Relaxed surfaces of RaGe2O5 (P-1)

Miller indices refer to the conventional cell with roughly a = 5.0 Å, b = 7.9 Å, c = 7.5 Å, alpha = 58.9°, beta = 106.1°, gamma = 109.1°. A slab's termination, or an adsorbate's site, needn't be the most stable one. Unless it was free, the lattice is the bulk crystal's, which may come from another functional.

A (12-1) slab (24 Ge, 60 O and 12 Ra atoms), relaxed in r2SCAN with the first 46 atoms held:
96
Lattice="7.6162 0 0 -1.1985 14.4122 0 0 0 28.7023" pbc="T T F"
O -0.064 2.929 12.148
O 6.895 8.429 12.093
O 6.616 11.86 12.132
Ge 1.373 1.66 12.234
O -0.336 5.807 12.18
O 2.099 6.048 12.231
Ge 0.339 13.169 12.225
O 0.324 0.163 12.339
Ge 1.05 4.552 12.336
Ge 0.885 7.455 12.345
O 2.759 0.405 12.39
O 2.486 3.282 12.421
O 2.224 8.763 12.438
O 1.945 12.195 12.477
Ra 4.599 6.513 12.66
Ra 6.052 10.011 13.976
O 1.474 1.706 14.246
O 1.089 4.329 14.159
O 0.81 7.76 14.198
O 0.548 13.241 14.215
O 3.909 1.948 14.297
Ge 2.149 9.069 14.291
Ge 1.985 11.972 14.3
Ge 2.86 0.452 14.402
Ge 2.696 3.354 14.411
O 0.936 10.475 14.405
O 4.035 4.663 14.504
O 3.756 8.094 14.543
O 3.371 10.717 14.456
O 3.098 13.594 14.488
Ra 6.409 2.412 14.726
Ra 0.246 5.91 16.042
O 2.9 0.228 16.225
O 2.621 3.66 16.264
O 2.359 9.141 16.281
O 2.086 12.018 16.313
Ge 3.96 4.968 16.357
Ge 3.796 7.871 16.366
O 4.521 12.26 16.363
O 2.746 6.375 16.472
O 5.181 6.616 16.522
Ge 3.472 10.763 16.469
Ge 3.308 13.666 16.478
O 5.845 0.563 16.57
O 5.566 3.994 16.61
O 4.909 9.494 16.554
O 4.246 1.681 8.041
O 5.449 14.381 7.95
O 3.176 12.515 8.062
Ra 0.85 14.125 8.204
O 7.236 2.667 8.318
O 6.338 11.842 8.338
Ge 4.824 12.759 8.445
Ge 5.904 1.485 8.458
Ra 3.502 3.599 9.715
O 5.877 7.141 9.848
O 0.131 10.078 9.867
O 6.087 4.445 10.129
Ge -0.242 2.957 10.16
O 4.906 12.549 10.223
O 5.93 1.741 10.262
O 0.909 4.536 10.297
Ge -0.468 5.893 10.304
O 0.685 7.356 10.341
Ge 6.701 8.713 10.344
Ra 2.676 10.59 10.347
Ge 6.538 11.512 10.253
O 1.318 1.876 10.36
O 0.369 12.83 10.37
O 5.369 9.933 10.452
Ra 4.212 14.136 12.056
Ra -0.565 12.7 16.647
O 7.092 2.49 18.25
O 3.528 10.547 18.342
O 3.277 14.005 18.333
Ge 5.924 0.911 18.45
Ra 2.169 1.833 18.355
Ge 5.761 3.711 18.358
O 4.16 5.067 18.361
Ge 5.314 6.53 18.398
O 3.936 7.887 18.405
O 6.531 10.682 18.44
Ge 5.087 9.466 18.542
O 6.357 14.287 18.48
O 6.375 7.978 18.573
O 4.714 2.345 18.835
O 6.584 5.282 18.854
Ra 1.343 8.824 18.987
Ge 6.557 10.938 20.244
Ge 6.438 14.076 20.257
O 6.124 0.581 20.365
O 5.225 9.756 20.384
Ra 2.797 12.71 20.499
O 0.471 14.321 20.64
O 0.599 10.742 20.661
O 5.814 12.455 20.752

A (001) slab (8 Ge, 20 O and 4 Ra atoms), relaxed in r2SCAN:
32
Lattice="4.9356 0 0 -2.394 7.4209 0 0 0 27.6477" pbc="T T F"
Ra 0.148 0.005 8.167
O 0.599 7.416 9.59
O 0.964 1.729 9.681
O 3.331 2.994 9.713
O 0.873 4.491 9.741
O -1.52 5.751 9.763
Ge 0.023 2.973 10.648
Ge 2.502 1.451 10.747
Ge 2.5 4.465 10.72
Ge 0.053 5.998 10.759
O 4.068 1.749 11.708
O 1.641 2.955 11.702
O -0.823 4.471 11.727
O 1.576 5.655 11.805
O 1.968 0.027 11.85
Ra 4.789 0.032 13.512
Ra 0.546 3.945 14.136
O 3.367 3.951 15.797
O 1.365 5.743 15.843
O 3.695 1.023 15.946
O 1.268 2.228 15.94
O -1.171 6.928 15.92
Ge 2.834 2.526 16.901
Ge 2.888 5.4 16.889
Ge 0.442 6.934 16.928
Ge 0.377 1.004 16.999
O 2.005 0.984 17.935
O -0.474 5.647 17.884
O 2.068 6.907 17.907
O -0.564 2.249 17.966
O 2.343 3.982 18.058
Ra 0.251 3.973 19.481

A (12-1) slab (36 Ge, 90 O and 18 Ra atoms), relaxed in r2SCAN with the first 48 atoms held:
144
Lattice="7.6162 0 0 -1.1985 14.4122 0 0 0 34.901" pbc="T T F"
Ge 2.86 0.452 14.402
Ge 2.696 3.354 14.411
O 0.936 10.475 14.405
O 4.035 4.663 14.504
O 3.756 8.094 14.543
O 3.371 10.717 14.456
O 3.098 13.594 14.488
Ra 6.409 2.412 14.726
Ra 0.246 5.91 16.042
O 2.9 0.228 16.225
O 2.621 3.66 16.264
O 2.359 9.141 16.281
O 2.086 12.018 16.313
Ge 3.96 4.968 16.357
Ge 3.796 7.871 16.366
O 4.521 12.26 16.363
O 2.746 6.375 16.472
O 5.181 6.616 16.522
Ge 3.472 10.763 16.469
Ge 3.308 13.666 16.478
O 5.845 0.563 16.57
O 5.566 3.994 16.61
O 4.909 9.494 16.554
Ra -0.595 12.724 16.792
Ra 2.057 1.81 18.109
O 4.169 5.04 18.347
O 3.512 10.54 18.291
O 3.233 13.972 18.331
Ge 5.77 0.868 18.424
Ge 5.606 3.771 18.432
O 3.897 7.918 18.379
O 6.332 8.16 18.429
O 4.557 2.274 18.538
Ge 5.283 6.663 18.535
Ge 5.118 9.566 18.544
O 6.992 2.516 18.588
O 6.719 5.394 18.62
O 6.457 10.875 18.637
O 6.178 14.306 18.676
Ra 1.216 8.624 18.859
Ra 2.669 12.122 20.175
O 5.98 0.94 20.414
O 5.707 3.817 20.445
O 5.323 6.44 20.358
O 5.043 9.871 20.397
O 0.526 4.059 20.496
Ge 6.382 11.18 20.49
Ge 6.218 14.083 20.499
O 4.232 1.646 8.041
O 5.458 14.36 7.971
O 3.172 12.512 8.077
Ra 0.866 14.162 8.181
O 7.189 2.684 8.27
O 6.291 11.761 8.353
Ge 5.894 1.472 8.454
Ge 4.822 12.744 8.463
Ra 3.483 3.65 9.659
O 0.11 10.044 9.929
O 5.858 7.148 9.989
Ge 7.353 3.006 10.109
O 6.053 4.45 10.114
O 5.942 1.747 10.247
O 0.882 4.581 10.242
O 4.906 12.527 10.245
O 1.314 1.901 10.255
Ra 2.682 10.571 10.29
Ge 6.528 11.478 10.264
O 0.372 12.799 10.307
Ge 7.123 5.879 10.409
O 0.667 7.37 10.434
Ge 6.712 8.69 10.502
O 5.377 9.912 10.622
Ra 4.222 14.166 12.044
Ge 1.401 1.646 12.096
O -0.038 2.971 12.083
O -0.944 11.858 12.133
Ge 0.366 13.15 12.136
O 0.352 0.173 12.241
O 2.081 6.026 12.24
O 2.782 0.419 12.311
O 2.501 3.297 12.332
O -0.402 5.715 12.268
O -0.656 8.383 12.263
Ge 1.052 4.533 12.367
Ge 0.983 7.506 12.377
O 2.273 8.807 12.422
O 1.972 12.168 12.421
Ra 4.562 6.541 12.647
Ra 5.993 10.1 13.942
O 1.49 1.717 14.214
O 1.105 4.312 14.165
O 0.915 7.731 14.227
O 0.563 13.259 14.176
O 3.923 1.947 14.273
Ge 2.176 9.096 14.3
Ge 1.977 11.967 14.252
Ge 7.101 2.567 20.649
Ge 6.902 5.438 20.602
O 5.155 12.587 20.629
O 0.899 1.276 20.725
O 0.547 6.803 20.674
O 0.357 10.222 20.736
O -0.028 12.817 20.687
Ra 3.086 4.434 20.959
Ra 4.516 7.993 22.254
O 7.106 2.367 22.48
O 6.805 5.727 22.479
Ge 0.479 7.028 22.524
Ge 0.41 10.001 22.534
O 2.118 6.151 22.638
O 1.864 8.819 22.633
O 6.577 11.238 22.569
O 6.296 14.115 22.59
O -0.619 8.508 22.661
O 1.11 14.361 22.66
Ge 1.096 1.384 22.765
O 2.406 2.676 22.768
O 1.5 11.564 22.818
Ge 0.06 12.888 22.805
Ra 4.856 0.368 22.857
O 3.701 4.623 24.279
Ge 2.366 5.844 24.399
O 0.795 7.164 24.467
Ge 1.955 8.655 24.492
O 1.09 1.735 24.594
Ge 2.551 3.057 24.637
Ra 6.396 3.963 24.611
O 0.148 12.633 24.646
O 4.172 2.007 24.656
O 0.58 9.953 24.659
O 3.136 12.787 24.654
O 3.025 10.084 24.787
Ge 1.725 11.528 24.792
O 3.22 7.386 24.912
O 1.352 4.49 24.972
Ra 5.595 10.884 25.242
Ge 4.256 1.79 26.438
Ge 3.184 13.062 26.447
O 2.787 2.773 26.548
O 1.89 11.85 26.631
Ra 0.595 0.372 26.72
O 5.906 2.022 26.824
O 3.621 0.175 26.93
O 4.847 12.888 26.86
